Relaxed point defects in SmScS2Se (Pna21)

Each is one defect in a periodic cell, named by the atoms that it adds and removes. Nearby atoms may have rearranged, and its site needn't be the most stable one. Unless it was free, the lattice is the bulk crystal's, which may come from another functional.

Se in place of one Sm atom (S24Sc12Se13Sm11, charge -5), relaxed in r2SCAN:
60
Lattice="7.2643 -6.5682 0 0 -6.5682 9.5399 -7.2643 -6.5682 -9.5399" pbc="T T T"
Se -4.984 -8.717 -8.886
S -0.323 -10.767 -7.186
Sm 0.781 -13.281 -7.033
Sm -2.854 -9.624 -7.014
S -1.349 -14.258 -5.361
S -5.034 -8.697 -5.369
S -1.599 -7.827 -5.347
Sc 0.389 -9.392 -5.079
Sc -0.041 -16.361 -4.773
Sc -3.61 -13.131 -4.803
S 2.867 -9.241 -4.815
Sc -3.608 -6.63 -4.74
Se 1.234 -12.021 -4.241
Se -2.27 -10.98 -4.191
Se -2.121 -4.572 -3.985
S 0.277 -15.539 -2.399
S -3.387 -13.986 -2.424
Sm -0.784 -12.96 -2.359
Sm -4.382 -10.026 -2.399
S 0.32 -8.962 -2.436
Sm 2.918 -10.073 -2.266
S -3.402 -7.405 -2.334
S 3.854 -7.407 -2.35
Sm -0.772 -6.456 -2.224
S -5.99 -12.02 -0.693
S 1.314 -11.936 -0.715
S -2.246 -11.075 -0.73
S -2.294 -4.447 -0.564
S 1.301 -5.379 -0.524
Sc -0.003 -16.431 0.004
Sc -3.644 -13.074 -0.018
Sc -0.069 -9.941 -0.009
Sc 3.563 -6.497 -0.027
Sc -0.1 -3.323 -0.014
Sc 3.415 -13.068 0.12
Se -4.769 -8.987 0.308
Se -1.394 -14.285 0.593
Se 2.277 -8.709 0.638
Se -1.363 -7.656 0.57
Se 5.915 -7.649 0.669
S 3.665 -12.08 2.349
S -3.945 -12.196 2.375
S -0.353 -10.554 2.388
S 3.274 -5.647 2.385
S -0.277 -4.117 2.396
Sm -2.906 -9.581 2.475
Sm 4.387 -9.589 2.494
Sm 0.697 -6.773 2.476
Se 1.313 -14.009 2.94
S 2.26 -8.618 4.137
S -1.358 -7.676 4.232
Sc 3.257 -13.312 4.518
Sc 0.014 -9.78 4.751
Se 4.884 -10.943 5.374
Se 1.274 -5.448 5.362
Se 1.37 -11.842 5.638
Sm 6.376 -12.93 7.147
S 0.299 -8.876 7.199
Sm 2.865 -10.003 7.311
S 4.969 -11.038 8.917

Se in place of one Sm atom (S24Sc12Se13Sm11, charge -2, atomic moments summing to 0.7 μB), loosely relaxed in r2SCAN:
60
Lattice="7.2643 -6.5682 0 0 -6.5682 9.5399 -7.2643 -6.5682 -9.5399" pbc="T T T"
Se -4.989 -8.725 -8.923
S -0.336 -10.764 -7.183
Sm 0.767 -13.288 -7.109
Sm -2.931 -9.794 -7.142
S -1.315 -14.303 -5.394
S -4.987 -8.67 -5.435
S -1.611 -7.872 -5.36
Sc 0.223 -9.544 -5.002
Sc -3.559 -13.184 -4.784
Sc -7.213 -9.794 -4.797
Sc -3.75 -6.542 -4.751
Se 1.234 -11.966 -4.258
Se -2.272 -10.949 -4.188
Se -2.187 -4.514 -4.125
S 0.31 -8.89 -2.475
S 0.314 -15.534 -2.387
S -3.327 -14.007 -2.378
Sm -0.759 -12.945 -2.354
Sm 2.898 -9.96 -2.409
S -3.366 -7.421 -2.404
S 3.933 -7.386 -2.35
Sm -4.356 -10.019 -2.295
Sm -0.774 -6.348 -2.204
S 1.344 -11.878 -0.804
S -2.243 -11.056 -0.651
S -5.949 -12.007 -0.61
S 1.34 -5.371 -0.57
S -2.353 -4.41 -0.578
Sc -0.028 -9.877 -0.082
Sc 0.016 -16.46 -0.001
Sc -3.657 -13.065 -0.005
Sc 3.445 -13.04 0.029
Sc 3.583 -6.498 -0.005
Sc -0.091 -3.359 0.032
Se 2.395 -15.406 0.525
Se -1.365 -7.619 0.535
Se -1.389 -14.313 0.6
Se 2.336 -8.745 0.578
Se 5.912 -7.695 0.666
S 3.244 -12.319 2.406
S -3.908 -12.194 2.383
S -0.166 -10.324 2.362
Sm -2.787 -9.607 2.443
S 3.244 -5.731 2.401
S -0.31 -4.255 2.412
Sm 4.354 -9.824 2.476
Sm 0.72 -6.95 2.467
Se 0.092 -13.717 3.013
S 2.345 -8.696 4.2
S -1.307 -7.676 4.282
S 2.653 -15.477 4.419
Sc 3.626 -13.171 4.732
Sc 0.081 -9.797 4.774
Se 4.957 -10.936 5.406
Se 1.356 -5.438 5.426
Se 1.369 -11.977 5.538
S 0.289 -8.956 7.206
Sm -0.769 -6.395 7.218
Sm 2.858 -10.017 7.278
S 4.962 -11.015 8.961

Se in place of one Sm atom (S24Sc12Se13Sm11, charge -4, atomic moments summing to 0.7 μB), relaxed in r2SCAN:
60
Lattice="7.2643 -6.5682 0 0 -6.5682 9.5399 -7.2643 -6.5682 -9.5399" pbc="T T T"
Se -4.993 -8.719 -8.911
S -0.372 -10.778 -7.171
Sm 0.744 -13.287 -7.065
Sm -2.896 -9.617 -7.04
S -1.364 -14.278 -5.374
S -5.078 -8.689 -5.41
S -1.682 -7.86 -5.336
Sc 0.211 -9.543 -4.955
Sc -0.032 -16.356 -4.772
Sc -3.589 -13.12 -4.81
Sc -3.663 -6.645 -4.765
Se 1.223 -12.034 -4.222
Se -2.269 -10.958 -4.127
Se -2.144 -4.546 -4.104
S 0.282 -15.538 -2.377
S -3.382 -13.94 -2.408
Sm 2.926 -10.054 -2.411
S 0.364 -8.928 -2.434
S -3.377 -7.422 -2.356
S 3.875 -7.422 -2.397
Sm -0.78 -12.96 -2.302
Sm -4.385 -10.015 -2.294
Sm -0.76 -6.417 -2.272
S 1.372 -11.903 -0.774
S -5.975 -11.986 -0.645
S -2.249 -11.027 -0.62
S -2.303 -4.434 -0.635
S 1.304 -5.382 -0.531
Sc -0.02 -16.418 0.037
Sc -3.645 -13.077 0.005
Sc 3.484 -13.058 0.039
Sc 0.013 -9.926 -0.014
Sc 3.566 -6.492 -0.034
Sc -0.105 -3.326 -0.021
Se 2.434 -15.441 0.48
Se -1.315 -7.652 0.534
Se -1.368 -14.252 0.623
Se 2.322 -8.716 0.615
Se 5.894 -7.673 0.661
S 3.516 -12.195 2.341
S -3.963 -12.23 2.375
S -0.161 -10.602 2.379
Sm -2.705 -9.722 2.355
S 3.283 -5.637 2.378
S -0.3 -4.144 2.39
Sm 4.365 -9.69 2.495
Sm 0.72 -6.771 2.454
Se 1.055 -14.025 3.342
S 2.288 -8.599 4.131
S -1.35 -7.694 4.184
S 2.794 -15.784 4.394
Sc 3.327 -13.284 4.603
Sc 0.059 -9.743 4.749
Se 4.887 -10.96 5.367
Se 1.3 -5.427 5.385
Se 1.416 -11.774 5.671
Sm 6.414 -12.913 7.164
S 0.297 -8.865 7.197
Sm 2.886 -9.949 7.33
S 4.972 -11.04 8.91

Se in place of one Sc atom (S24Sc11Se13Sm12, charge -1), relaxed in r2SCAN:
60
Lattice="7.2643 -6.5682 0 0 -6.5682 9.5399 -7.2643 -6.5682 -9.5399" pbc="T T T"
Se -4.981 -8.822 -8.861
S -0.345 -10.762 -7.112
Sm 0.696 -13.349 -7.041
Sm -2.891 -9.642 -6.987
S -1.345 -14.363 -5.397
S -1.365 -7.695 -5.374
S -5.001 -8.667 -5.332
Sc 0.114 -9.709 -4.852
Sc -3.641 -6.588 -4.758
Sc -3.522 -13.189 -4.725
Sc -7.226 -9.832 -4.749
Se -2.384 -4.323 -4.122
Se 1.269 -11.944 -3.996
Se -2.218 -10.934 -3.974
S 0.794 -8.403 -2.647
S 3.997 -7.554 -2.385
S -3.422 -7.341 -2.382
Sm -0.838 -6.206 -2.379
S 0.261 -15.517 -2.346
S -3.291 -14.056 -2.336
Sm -4.421 -9.997 -2.214
Sm -0.738 -12.898 -2.016
Sm 2.833 -10.155 -2.037
Se -0.79 -9.314 -1.295
S -6.014 -12.021 -0.571
S 1.353 -5.433 -0.644
S -2.279 -4.48 -0.514
S 1.362 -12.047 -0.415
S -2.56 -11.101 -0.389
Sc -0.098 -16.51 -0.002
Sc -3.8 -13.152 0.006
Sc 3.511 -13.137 -0.004
Sc 3.599 -6.582 -0.02
Sc -0.025 -3.41 0.024
Se -1.254 -7.773 0.491
Se 2.283 -15.374 0.617
Se 5.961 -7.725 0.629
Se -1.377 -14.284 0.692
Se 2.329 -8.751 0.656
Sm 0.774 -13.147 2.402
S -4.026 -12.305 2.439
S 3.463 -12.33 2.398
S -0.256 -10.668 2.42
Sm -2.817 -9.827 2.381
Sm 4.401 -9.698 2.449
Sm 0.882 -6.839 2.447
S 3.385 -5.671 2.434
S -0.28 -4.255 2.422
S 2.29 -15.225 3.989
S -1.293 -7.734 4.058
S 2.351 -8.668 4.2
Sc 3.719 -13.286 4.75
Sc 0.051 -9.808 4.703
Se 1.383 -11.997 5.352
Se 4.984 -11.028 5.415
Se 1.376 -5.462 5.452
Sm 2.877 -10.045 7.218
S 0.285 -9.034 7.178
Sm -0.755 -6.436 7.254
S 4.951 -11.056 8.914

Se in place of one Sc atom (S24Sc11Se13Sm12, charge -3), relaxed in r2SCAN:
60
Lattice="7.2643 -6.5682 0 0 -6.5682 9.5399 -7.2643 -6.5682 -9.5399" pbc="T T T"
Se -4.959 -8.777 -8.864
Sm 0.734 -13.288 -7.056
S -0.32 -10.722 -7.08
Sm -2.897 -9.728 -6.972
S -1.361 -14.334 -5.432
S -5.011 -8.638 -5.351
S -1.344 -7.681 -5.3
Sc 0.02 -16.354 -4.746
Sc -3.6 -6.572 -4.741
Sc 0.036 -9.707 -4.63
Se -2.403 -10.982 -4.218
Se 1.288 -11.991 -4.048
Se -2.367 -4.38 -3.965
S 1.12 -8.331 -2.837
S -3.274 -14.039 -2.354
S 4.049 -7.568 -2.358
S -3.442 -7.401 -2.35
S 0.237 -15.491 -2.34
Sm -4.454 -10.004 -2.27
Sm -0.821 -6.492 -2.264
Sm -0.734 -12.775 -2.049
Sm 2.754 -10.259 -1.911
Se -0.481 -9.569 -1.895
S -6.011 -12.011 -0.559
S 1.337 -5.417 -0.625
S -2.485 -11.046 -0.547
S -2.269 -4.465 -0.48
S 1.37 -12.152 -0.357
Sc -0.091 -16.487 0.03
Sc -3.745 -13.088 0.002
Sc 3.569 -6.598 -0.031
Sc -0.028 -3.386 0.016
Sc 3.622 -13.16 0.094
Se 2.297 -15.406 0.568
Se 5.96 -7.691 0.637
Se -1.401 -14.283 0.719
Se 2.285 -8.76 0.652
Se -1.35 -7.651 0.657
Sm -2.766 -9.678 2.321
Sm 0.78 -13.201 2.414
S -3.97 -12.24 2.43
Sm 4.392 -9.677 2.428
Sm 0.735 -6.848 2.429
S 3.293 -5.712 2.383
S -0.276 -4.196 2.433
S 3.369 -12.229 2.466
S -0.294 -10.729 2.497
S 2.327 -15.202 3.88
S 2.297 -8.706 4.182
S -1.315 -7.749 4.172
Sc 3.683 -13.294 4.765
Sc -0.004 -9.858 4.772
Sc 3.669 -6.675 4.766
Se 1.373 -11.983 5.443
Se 4.975 -11.002 5.429
Se 1.325 -5.456 5.435
Sm 2.881 -10.026 7.243
S 0.329 -8.966 7.206
Sm -0.768 -6.403 7.26
S 4.944 -11.047 8.955

Se in place of one Sc atom (S24Sc11Se13Sm12, charge -5), loosely relaxed in r2SCAN:
60
Lattice="7.2643 -6.5682 0 0 -6.5682 9.5399 -7.2643 -6.5682 -9.5399" pbc="T T T"
Se -5 -8.804 -8.804
S -0.332 -10.745 -7.101
Sm 0.748 -13.3 -6.947
Sm -2.872 -9.697 -6.919
S -1.419 -14.383 -5.437
S -4.999 -8.693 -5.281
S -1.302 -7.705 -5.294
Sc -0.043 -16.378 -4.725
Sc -3.564 -6.573 -4.671
Sc 0.233 -9.692 -4.643
Se -2.382 -11 -4.199
Se 1.275 -12.106 -4.105
Se -2.397 -4.392 -3.85
S 1.624 -8.086 -3.315
S 0.188 -15.484 -2.36
S -3.291 -14.011 -2.337
Sm -4.486 -9.982 -2.315
S -3.308 -7.468 -2.334
Sm -0.567 -6.837 -2.322
S 4.21 -7.599 -2.197
Sm -0.798 -12.606 -1.992
Se -0.271 -9.748 -2.01
Sm 2.62 -10.069 -1.848
S 1.354 -5.388 -0.657
S -6.029 -11.993 -0.554
S -2.652 -11.058 -0.465
S -2.377 -4.348 -0.352
S 1.389 -12.145 -0.35
Sc -0.09 -16.47 0.017
Sc -3.805 -13.117 0.037
Sc 3.589 -6.555 0.032
Sc -0.081 -3.372 0.006
Sc 3.675 -13.096 0.083
Se 2.273 -15.365 0.427
Se -1.285 -7.657 0.583
Se -1.419 -14.275 0.71
Se 2.242 -8.677 0.723
Se 5.982 -7.658 0.722
Sm -2.776 -9.711 2.132
Sm 0.779 -13.185 2.346
Sm 4.356 -9.75 2.425
S 3.252 -5.657 2.418
S -0.281 -4.198 2.435
S -3.948 -12.296 2.47
S 3.375 -12.319 2.505
S -0.32 -10.734 2.526
Sm 0.692 -6.846 2.497
S 2.319 -15.332 3.566
S -1.415 -7.754 4.144
S 2.267 -8.688 4.198
Sc -0.146 -9.812 4.819
Sc 3.663 -6.673 4.771
Sc 3.464 -13.492 4.92
Se 1.339 -11.839 5.406
Se 4.919 -11.066 5.411
Se 1.298 -5.466 5.42
Sm 2.856 -10.002 7.213
S 0.329 -8.892 7.229
Sm 6.499 -12.879 7.29
S 4.921 -11.003 8.955

Se in place of one Sc atom (S24Sc11Se13Sm12, charge -2, atomic moments summing to 0.7 μB), loosely relaxed in r2SCAN:
60
Lattice="7.2643 -6.5682 0 0 -6.5682 9.5399 -7.2643 -6.5682 -9.5399" pbc="T T T"
Se -4.967 -8.798 -8.86
Sm 0.707 -13.313 -7.064
S -0.328 -10.724 -7.092
Sm -2.901 -9.689 -6.962
S -1.361 -14.348 -5.433
S -5.022 -8.634 -5.344
S -1.351 -7.679 -5.308
Sc 0.019 -16.368 -4.743
Sc 0.091 -9.694 -4.748
Sc -3.628 -6.571 -4.744
Se -2.337 -10.957 -4.13
Se 1.265 -11.954 -4.004
Se -2.375 -4.358 -4.03
S 1.029 -8.361 -2.758
S 4.03 -7.576 -2.369
S -3.456 -7.375 -2.361
S 0.235 -15.474 -2.34
S -3.273 -14.034 -2.341
Sm -4.464 -10 -2.253
Sm -0.836 -6.395 -2.329
Sm -0.743 -12.776 -1.994
Sm 2.807 -10.243 -1.946
Se -0.605 -9.467 -1.729
S -6.02 -12.004 -0.558
S 1.344 -5.432 -0.639
S -2.537 -11.051 -0.48
S -2.251 -4.499 -0.496
S 1.388 -12.111 -0.358
Sc -0.107 -16.478 0.009
Sc -3.78 -13.11 0.009
Sc 3.577 -6.595 -0.023
Sc -0.018 -3.402 0.016
Sc 3.596 -13.174 0.058
Se 2.28 -15.392 0.597
Se -1.297 -7.751 0.57
Se 5.955 -7.715 0.624
Se -1.398 -14.268 0.722
Se 2.307 -8.77 0.651
Sm -2.783 -9.744 2.342
Sm 0.79 -13.172 2.411
S -4.003 -12.262 2.44
S 3.431 -12.291 2.441
Sm 4.398 -9.69 2.438
Sm 0.795 -6.851 2.418
S 3.33 -5.691 2.407
S -0.273 -4.222 2.428
S -0.272 -10.706 2.469
S 2.304 -15.216 3.924
S -1.304 -7.751 4.114
S 2.316 -8.688 4.188
Sc 3.705 -13.296 4.769
Sc 0.019 -9.845 4.75
Sc 3.697 -6.66 4.787
Se 1.386 -11.991 5.404
Se 4.977 -11.014 5.429
Se 1.345 -5.453 5.443
Sm 2.883 -10.023 7.235
S 0.315 -8.986 7.195
Sm -0.761 -6.414 7.26
S 4.943 -11.054 8.943

Se in place of one Sc atom (S24Sc11Se13Sm12, charge -4, atomic moments summing to 0.7 μB), relaxed in r2SCAN:
60
Lattice="7.2643 -6.5682 0 0 -6.5682 9.5399 -7.2643 -6.5682 -9.5399" pbc="T T T"
Se -4.986 -8.774 -8.831
S -0.335 -10.743 -7.105
Sm 0.745 -13.302 -6.982
Sm -2.888 -9.705 -6.954
S -1.401 -14.373 -5.438
S -5 -8.677 -5.302
S -1.331 -7.7 -5.317
Sc -0.029 -16.38 -4.735
Sc 0.127 -9.711 -4.66
Sc -3.577 -6.581 -4.702
Se -2.377 -10.994 -4.198
Se 1.287 -12.054 -4.079
Se -2.377 -4.407 -3.873
S 1.406 -8.181 -3.164
S 0.205 -15.476 -2.358
S -3.275 -14.014 -2.342
Sm -4.473 -9.986 -2.301
S -3.366 -7.436 -2.334
Sm -0.691 -6.662 -2.295
S 4.154 -7.6 -2.239
Sm -0.759 -12.69 -2.029
Se -0.315 -9.63 -1.972
Sm 2.662 -10.157 -1.856
S 1.359 -5.387 -0.657
S -6.004 -11.987 -0.572
S -2.551 -11.033 -0.508
S -2.338 -4.394 -0.394
S 1.379 -12.146 -0.349
Sc -0.089 -16.475 0.013
Sc -3.766 -13.086 0.025
Sc 3.582 -6.564 0.022
Sc -0.055 -3.374 0.01
Sc 3.658 -13.118 0.103
Se 2.284 -15.381 0.477
Se -1.303 -7.644 0.609
Se -1.403 -14.275 0.706
Se 2.259 -8.705 0.702
Se 5.98 -7.667 0.689
Sm -2.766 -9.689 2.191
Sm 0.777 -13.185 2.372
Sm 4.369 -9.741 2.423
S 3.259 -5.674 2.413
S -0.275 -4.2 2.433
S -3.96 -12.258 2.454
S 3.377 -12.307 2.513
S -0.305 -10.725 2.519
Sm 0.704 -6.854 2.489
S 2.314 -15.3 3.674
S 2.28 -8.704 4.203
S -1.399 -7.766 4.158
Sc -0.101 -9.828 4.808
Sc 3.669 -6.68 4.77
Sc 3.508 -13.458 4.909
Se 1.349 -11.902 5.408
Se 4.939 -11.066 5.416
Se 1.308 -5.467 5.422
Sm 2.872 -10.003 7.21
S 0.33 -8.92 7.222
Sm 6.503 -12.919 7.285
S 4.927 -11.014 8.953

Sm in place of one S atom (S23Sc12Se12Sm13, charge +1, atomic moments summing to 2.2 μB), relaxed in r2SCAN:
60
Lattice="7.2643 -6.5682 0 0 -6.5682 9.5399 -7.2643 -6.5682 -9.5399" pbc="T T T"
Se -4.991 -8.845 -8.903
Sm 0.806 -13.297 -7.124
S -0.277 -10.73 -7.123
Sm -2.872 -9.73 -7.091
S -4.992 -8.713 -5.471
S -1.417 -7.677 -5.454
S -1.272 -14.267 -5.401
Sc -7.206 -9.782 -4.768
Sc -0.004 -9.729 -4.793
Sc -3.755 -6.827 -4.502
Se -2.415 -4.434 -4.393
Se 1.321 -11.988 -4.231
Se -2.311 -10.952 -4.101
S -3.221 -14.232 -2.529
Sm -0.739 -12.999 -2.368
Sm 2.836 -9.967 -2.39
S 0.247 -8.971 -2.377
S 3.933 -7.429 -2.351
S 0.351 -15.554 -2.347
S -3.242 -7.61 -2.257
Sm -0.745 -6.374 -2.298
Sm -4.393 -10.129 -2.185
S 1.318 -11.971 -0.674
S -2.326 -4.457 -0.747
S 1.32 -5.451 -0.593
S -5.957 -12.03 -0.489
S -2.341 -11.214 -0.502
Sc -3.818 -13.344 -0.347
Sc -0.055 -16.498 0.02
Sc 3.551 -13.038 -0.047
Sc -0.102 -9.948 -0.032
Sc 3.592 -6.544 0.012
Sc -0.102 -3.41 0.027
Se -1.355 -14.288 0.6
Se 2.307 -8.789 0.601
Se -1.272 -7.608 0.573
Se 2.31 -15.312 0.67
Se 5.925 -7.724 0.66
Sm -2.412 -12.227 2.316
S 3.439 -12.332 2.399
S -0.222 -10.599 2.408
S 3.332 -5.704 2.396
S -0.336 -4.225 2.424
Sm 0.874 -13.355 2.507
Sm 4.383 -9.673 2.511
Sm 0.797 -6.767 2.465
Sm -2.809 -8.957 2.647
S 2.283 -8.67 4.139
S 2.257 -15.166 4.28
S -1.194 -7.537 4.397
Sc 3.701 -6.629 4.732
Sc 0.036 -9.733 4.801
Sc 3.688 -13.088 4.854
Se 1.301 -12.002 5.373
Se 4.962 -10.884 5.433
Se 1.392 -5.423 5.478
S 0.29 -9.013 7.215
Sm 2.831 -10.146 7.279
Sm -0.746 -6.427 7.251
S 4.973 -11.05 8.957

Sm in place of one S atom (S23Sc12Se12Sm13, charge +3, atomic moments summing to 1.1 μB), relaxed in r2SCAN:
60
Lattice="7.2643 -6.5682 0 0 -6.5682 9.5399 -7.2643 -6.5682 -9.5399" pbc="T T T"
Se -4.949 -8.864 -8.928
S -0.289 -10.868 -7.118
Sm -2.865 -9.747 -7.069
Sm -6.637 -7.161 -7.094
S -4.953 -8.804 -5.392
S -1.334 -7.71 -5.422
S -1.35 -14.389 -5.295
Sc -7.207 -9.888 -4.699
Sc -0.026 -9.736 -4.75
Sc -3.599 -6.855 -4.648
Se -2.472 -4.424 -4.492
Se 1.39 -12.047 -4.341
Se -2.275 -10.999 -4.111
S -3.267 -14.121 -2.402
Sm -0.724 -13.01 -2.364
Sm 2.886 -10.026 -2.423
S 0.297 -9.01 -2.397
S 3.933 -7.47 -2.368
Sm -0.747 -6.41 -2.398
S 0.356 -15.574 -2.324
S -3.288 -7.562 -2.34
Sm -4.351 -10.133 -2.209
S -2.306 -4.476 -0.792
S 1.319 -11.992 -0.65
S 1.35 -5.46 -0.672
S -2.333 -11.143 -0.507
S -5.818 -11.994 -0.285
Sc -3.634 -13.296 -0.148
Sc 3.578 -13.004 -0.094
Sc -0.101 -16.48 -0.008
Sc -0.048 -9.927 -0.041
Sc 3.559 -6.552 -0.002
Sc -0.078 -3.47 -0.018
Se -1.17 -7.516 0.427
Se 2.321 -15.273 0.642
Se 2.311 -8.798 0.632
Se 5.861 -7.814 0.586
Se -1.327 -14.269 0.709
S 3.485 -12.413 2.389
S -0.415 -10.589 2.372
S 3.377 -5.738 2.411
S -0.277 -4.164 2.427
Sm 0.746 -13.145 2.459
Sm -4.808 -10.991 2.485
Sm 4.376 -9.717 2.531
Sm -2.547 -8.769 2.477
Sm 0.84 -6.735 2.474
S 2.28 -15.22 4.142
S 2.291 -8.699 4.174
S -1.171 -7.505 4.39
Sc 0.031 -9.751 4.773
Sc 3.689 -6.656 4.763
Sc 3.654 -13.115 4.88
Se 1.3 -12.005 5.308
Se 4.961 -10.956 5.47
Se 1.391 -5.488 5.549
S 0.266 -9.055 7.182
Sm 2.854 -10.075 7.275
Sm -0.745 -6.467 7.331
S 4.993 -11.068 8.965

Sm in place of one S atom (S23Sc12Se12Sm13, charge +5), loosely relaxed in r2SCAN:
60
Lattice="7.2643 -6.5682 0 0 -6.5682 9.5399 -7.2643 -6.5682 -9.5399" pbc="T T T"
Se -5.003 -8.738 -8.862
Sm 0.541 -13.351 -7.125
S -0.278 -10.691 -7.126
Sm -2.92 -9.81 -7.088
S -5.006 -8.592 -5.528
S -1.477 -7.632 -5.484
S -1.338 -14.289 -5.36
Sc -7.216 -9.783 -4.754
Sc -0.034 -9.775 -4.786
Se -2.507 -4.463 -4.48
Se 1.345 -11.979 -4.275
Sc -3.77 -6.869 -4.32
Se -2.345 -10.954 -4.094
S -3.171 -14.309 -2.577
Sm -0.707 -12.99 -2.41
Sm 2.824 -9.913 -2.403
S 0.203 -9.005 -2.398
S 0.347 -15.536 -2.337
S 3.888 -7.378 -2.34
Sm -0.691 -6.37 -2.267
Sm -4.434 -10.146 -2.169
S -3.171 -7.7 -2.201
S -2.342 -4.457 -0.802
S 1.289 -11.986 -0.658
S 1.315 -5.418 -0.551
Sc -3.869 -13.382 -0.541
S -5.962 -12.026 -0.447
S -2.46 -11.231 -0.383
Sc 3.537 -12.985 -0.093
Sc -0.052 -9.908 -0.064
Sc -0.095 -16.508 0.007
Sc 3.546 -6.549 0.027
Sc -0.13 -3.404 0.01
Se -1.248 -7.581 0.534
Se -1.419 -14.243 0.632
Se 2.264 -8.81 0.607
Se 5.84 -7.765 0.625
Se 2.288 -15.32 0.663
Sm -2.428 -12.239 2.326
S 3.499 -12.426 2.395
S -0.366 -10.649 2.384
S 3.349 -5.757 2.406
S -0.345 -4.14 2.425
Sm 0.949 -13.406 2.472
Sm 4.337 -9.665 2.542
Sm 0.772 -6.672 2.473
Sm -2.796 -8.764 2.556
S 2.205 -8.659 4.123
S 2.241 -15.17 4.259
S -1.251 -7.526 4.374
Sc 3.637 -6.624 4.731
Sc 0.021 -9.686 4.841
Sc 3.617 -13.053 4.913
Se 1.247 -11.981 5.333
Se 4.944 -10.895 5.435
Se 1.37 -5.415 5.482
S 0.291 -8.981 7.209
Sm 6.486 -12.965 7.269
Sm 2.813 -10.189 7.285
S 4.939 -11.025 9.009

Sm in place of one S atom (S23Sc12Se12Sm13, charge -1, atomic moments summing to 1.2 μB), relaxed in r2SCAN:
60
Lattice="7.2643 -6.5682 0 0 -6.5682 9.5399 -7.2643 -6.5682 -9.5399" pbc="T T T"
Se -5.038 -8.893 -8.939
S -0.361 -10.751 -7.124
Sm -2.928 -9.608 -7.086
Sm -6.429 -6.726 -7.13
S -1.434 -7.639 -5.461
S -1.294 -14.273 -5.407
S -5.042 -8.759 -5.416
Sc 0.02 -16.361 -4.761
Sc -0.04 -9.706 -4.816
Sc -3.798 -6.816 -4.576
Se -2.445 -4.415 -4.402
Se 1.276 -11.981 -4.232
Se -2.341 -10.941 -4.083
S -3.255 -14.229 -2.519
Sm -0.786 -12.993 -2.362
Sm 2.786 -9.979 -2.395
S 0.213 -8.95 -2.382
S 0.306 -15.551 -2.341
S -3.283 -7.596 -2.297
S 3.919 -7.465 -2.334
Sm -0.787 -6.356 -2.325
Sm -4.435 -10.114 -2.193
S -2.365 -4.458 -0.759
S 1.288 -11.967 -0.673
S 1.295 -5.477 -0.626
S -5.99 -12.039 -0.483
S -2.377 -11.219 -0.526
Sc -3.85 -13.358 -0.301
Sc 3.52 -13.058 -0.072
Sc -0.072 -16.5 0.036
Sc -0.166 -9.949 -0.028
Sc 3.573 -6.534 0.02
Sc -0.126 -3.42 0.016
Se -1.362 -14.276 0.598
Se 2.287 -8.786 0.606
Se -1.288 -7.586 0.562
Se 2.303 -15.327 0.669
Se 5.897 -7.742 0.671
Sm -2.404 -12.163 2.286
S 3.449 -12.356 2.386
S -0.207 -10.551 2.41
S 3.281 -5.651 2.399
S -0.364 -4.249 2.418
Sm 0.863 -13.318 2.531
Sm 4.364 -9.685 2.52
Sm 0.785 -6.799 2.469
Sm -2.808 -8.879 2.698
S 2.28 -8.66 4.144
S 2.207 -15.164 4.271
S -1.174 -7.5 4.44
Sc 3.696 -6.618 4.73
Sc 0.005 -9.721 4.783
Sc 3.688 -13.116 4.86
Se 1.281 -11.996 5.361
Se 4.921 -10.868 5.432
Se 1.379 -5.429 5.496
S 0.254 -9.01 7.219
Sm -0.777 -6.426 7.245
Sm 2.787 -10.15 7.264
S 4.951 -11.057 8.929

Sm in place of one S atom (S23Sc12Se12Sm13, charge -3), loosely relaxed in r2SCAN:
60
Lattice="7.2643 -6.5682 0 0 -6.5682 9.5399 -7.2643 -6.5682 -9.5399" pbc="T T T"
Se -5 -8.924 -8.959
Sm -6.333 -6.686 -7.165
S -0.363 -10.761 -7.121
Sm -2.901 -9.585 -7.066
S -1.423 -7.621 -5.47
S -1.253 -14.264 -5.427
S -5.036 -8.758 -5.448
Sc 0.04 -16.348 -4.755
Sc -3.535 -13.188 -4.792
Sc -0.04 -9.676 -4.813
Sc -3.791 -6.806 -4.619
Se -2.432 -4.43 -4.409
Se 1.28 -11.985 -4.258
Se -2.325 -10.951 -4.065
S -3.202 -14.254 -2.501
Sm -0.759 -12.956 -2.356
Sm 2.778 -10.005 -2.423
S 0.24 -8.93 -2.378
S 0.354 -15.531 -2.333
S -3.282 -7.611 -2.336
S 3.952 -7.487 -2.329
Sm -0.783 -6.365 -2.345
Sm -4.405 -10.155 -2.141
S -2.343 -4.462 -0.784
S 1.329 -11.957 -0.716
S 1.326 -5.494 -0.66
S -5.968 -12.044 -0.462
S -2.356 -11.257 -0.487
Sc -3.811 -13.368 -0.292
Sc 3.542 -13.084 -0.08
Sc -0.061 -16.504 0.043
Sc -0.177 -9.98 -0.015
Sc 3.597 -6.548 0.024
Sc -0.099 -3.449 0.018
Se -1.259 -7.583 0.549
Se -1.341 -14.278 0.629
Se 2.324 -8.799 0.623
Se 2.318 -15.343 0.697
Se 5.94 -7.749 0.696
Sm -2.308 -12.107 2.281
S 3.5 -12.375 2.364
S -0.139 -10.478 2.408
S 3.284 -5.639 2.401
S -0.339 -4.274 2.425
Sm 4.385 -9.692 2.534
Sm 0.823 -6.856 2.476
Sm 0.882 -13.3 2.59
Sm -2.795 -8.815 2.737
S 2.316 -8.662 4.177
S 2.229 -15.204 4.297
S -1.124 -7.501 4.467
Sc 3.73 -13.147 4.839
Sc 0.005 -9.757 4.776
Se 1.314 -12.02 5.363
Se 4.953 -10.886 5.419
Se 1.409 -5.424 5.529
Sm 2.81 -10.154 7.244
S 0.283 -9.026 7.229
Sm -0.749 -6.457 7.255
S 4.983 -11.088 8.914
